Relaxed structures from a DFT study of SiH2CH3 adsorbed on Co/Si-terminated CoSi2(110)

They can include metastable forms and reference structures, such as a clean host or a free molecule. Learned potentials proposed many of the starting structures, and made any amorphous part.

A slab (CCo30H5Si61), relaxed in rev-vdW-DF2 with the first 54 atoms held:
97
Lattice="11.3475 0 0 -3.7825 10.6985 0 0 0 25" pbc="T T F"
Co 0 0 6
Si 6.935 0.446 6
Si 9.456 1.337 6
Co 5.043 1.783 6
Si 0.63 2.229 6
Si 3.152 3.12 6
Co -1.261 3.566 6
Si 5.674 4.012 6
Si 8.195 4.904 6
Co 3.783 5.349 6
Si -0.63 5.795 6
Si 1.891 6.687 6
Co -2.522 7.132 6
Si 4.413 7.578 6
Si 6.935 8.47 6
Co 2.522 8.915 6
Si -1.891 9.361 6
Si 0.63 10.253 6
Si 1.261 0.446 7.891
Co 8.195 0.892 7.891
Si 3.783 1.337 7.891
Si 6.304 2.229 7.891
Co 1.891 2.675 7.891
Si 8.826 3.12 7.891
Si 0 4.012 7.891
Co 6.935 4.458 7.891
Si 2.522 4.904 7.891
Si 5.043 5.795 7.891
Co 0.63 6.241 7.891
Si 7.565 6.687 7.891
Si -1.261 7.578 7.891
Co 5.674 8.024 7.891
Si 1.261 8.47 7.891
Si 3.782 9.361 7.891
Co -0.63 9.807 7.891
Si 6.304 10.253 7.891
Co 0 0 9.783
Si 6.935 0.446 9.783
Si 9.456 1.337 9.783
Co 5.043 1.783 9.783
Si 0.63 2.229 9.783
Si 3.152 3.12 9.783
Co -1.261 3.566 9.783
Si 5.674 4.012 9.783
Si 8.195 4.904 9.783
Co 3.783 5.349 9.783
Si -0.63 5.795 9.783
Si 1.891 6.687 9.783
Co -2.522 7.132 9.783
Si 4.413 7.578 9.783
Si 6.935 8.47 9.783
Co 2.522 8.915 9.783
Si -1.891 9.361 9.783
Si 0.63 10.253 9.783
Co 1.899 2.664 11.61
Co 6.933 4.448 11.623
Co 0.626 6.227 11.622
Si 1.246 0.452 11.697
Co 8.169 0.907 11.682
Si 3.813 1.349 11.746
Si 6.251 2.24 11.746
Si 8.835 3.14 11.703
Si -0.004 3.995 11.703
Si 2.531 4.902 11.685
Si 5.038 5.777 11.688
Si 7.589 6.668 11.698
Si -1.263 7.578 11.686
Co 5.69 8.018 11.665
Si 1.265 8.442 11.66
Si 3.789 9.358 11.668
Co -0.62 9.822 11.667
Si 6.301 10.262 11.685
Si 6.858 0.428 13.501
Si 9.496 1.36 13.504
Si 3.032 3.146 13.547
Si -0.574 5.818 13.543
Si 1.877 6.66 13.544
Si 4.367 7.549 13.492
Si 6.978 8.482 13.512
Co 2.526 8.9 13.512
Si -1.896 9.351 13.519
Co 11.342 0.011 13.564
Si 0.678 2.267 13.578
Co -1.26 3.583 13.575
Si 5.742 4.072 13.575
Si 8.154 4.886 13.573
Co 3.789 5.322 13.563
Co -2.501 7.114 13.567
Si 0.597 10.176 13.577
Co 5.009 1.87 13.731
H 5.019 2.088 15.325
Si 4.134 0.687 15.575
H 2.78 1.084 16.061
H 2.362 10.344 16.613
C 1.357 10.619 16.964
H 0.856 9.715 17.337
H 5.238 0.633 17.798

A slab (CCo30H5Si61), relaxed in rev-vdW-DF2 with the first 54 atoms held:
97
Lattice="11.3475 0 0 -3.7825 10.6985 0 0 0 25" pbc="T T F"
Co 0 0 6
Si 6.935 0.446 6
Si 9.456 1.337 6
Co 5.043 1.783 6
Si 0.63 2.229 6
Si 3.152 3.12 6
Co -1.261 3.566 6
Si 5.674 4.012 6
Si 8.195 4.904 6
Co 3.783 5.349 6
Si -0.63 5.795 6
Si 1.891 6.687 6
Co -2.522 7.132 6
Si 4.413 7.578 6
Si 6.935 8.47 6
Co 2.522 8.915 6
Si -1.891 9.361 6
Si 0.63 10.253 6
Si 1.261 0.446 7.891
Co 8.195 0.892 7.891
Si 3.783 1.337 7.891
Si 6.304 2.229 7.891
Co 1.891 2.675 7.891
Si 8.826 3.12 7.891
Si 0 4.012 7.891
Co 6.935 4.458 7.891
Si 2.522 4.904 7.891
Si 5.043 5.795 7.891
Co 0.63 6.241 7.891
Si 7.565 6.687 7.891
Si -1.261 7.578 7.891
Co 5.674 8.024 7.891
Si 1.261 8.47 7.891
Si 3.782 9.361 7.891
Co -0.63 9.807 7.891
Si 6.304 10.253 7.891
Co 0 0 9.783
Si 6.935 0.446 9.783
Si 9.456 1.337 9.783
Co 5.043 1.783 9.783
Si 0.63 2.229 9.783
Si 3.152 3.12 9.783
Co -1.261 3.566 9.783
Si 5.674 4.012 9.783
Si 8.195 4.904 9.783
Co 3.783 5.349 9.783
Si -0.63 5.795 9.783
Si 1.891 6.687 9.783
Co -2.522 7.132 9.783
Si 4.413 7.578 9.783
Si 6.935 8.47 9.783
Co 2.522 8.915 9.783
Si -1.891 9.361 9.783
Si 0.63 10.253 9.783
Co 8.197 0.879 11.608
Co 6.948 4.45 11.631
Co -0.626 9.796 11.623
Si 1.256 0.422 11.694
Si 3.799 1.325 11.687
Si 6.301 2.221 11.684
Co 1.883 2.665 11.671
Si 8.841 3.11 11.696
Si -0.007 4.032 11.685
Si 2.517 4.901 11.666
Si 5.052 5.773 11.664
Co 0.642 6.271 11.66
Si 7.564 6.692 11.689
Si -1.282 7.581 11.706
Co 5.645 8.029 11.672
Si 1.298 8.504 11.75
Si 6.313 10.26 11.694
Si 3.743 9.354 11.755
Si 0.575 2.213 13.496
Si 3.22 3.121 13.49
Si 5.688 4.002 13.536
Si 8.166 4.908 13.531
Co 3.781 5.337 13.511
Si -0.639 5.797 13.531
Si 1.928 6.703 13.518
Si 6.929 8.46 13.521
Si 7.021 0.537 13.551
Si 9.415 1.326 13.561
Co 5.064 1.752 13.563
Co -1.262 3.577 13.559
Co 8.816 7.14 13.574
Si 4.477 7.545 13.59
Si -1.856 9.386 13.573
Si 0.537 10.253 13.568
Co 7.563 10.686 13.565
Co 2.483 9.007 13.74
H 2.261 9.096 15.33
Si 3.799 8.505 15.628
H 5.186 10.544 16.082
H 3.4 7.343 16.479
C 4.744 9.734 16.677
H 5.548 9.21 17.215
H 4.062 10.176 17.421
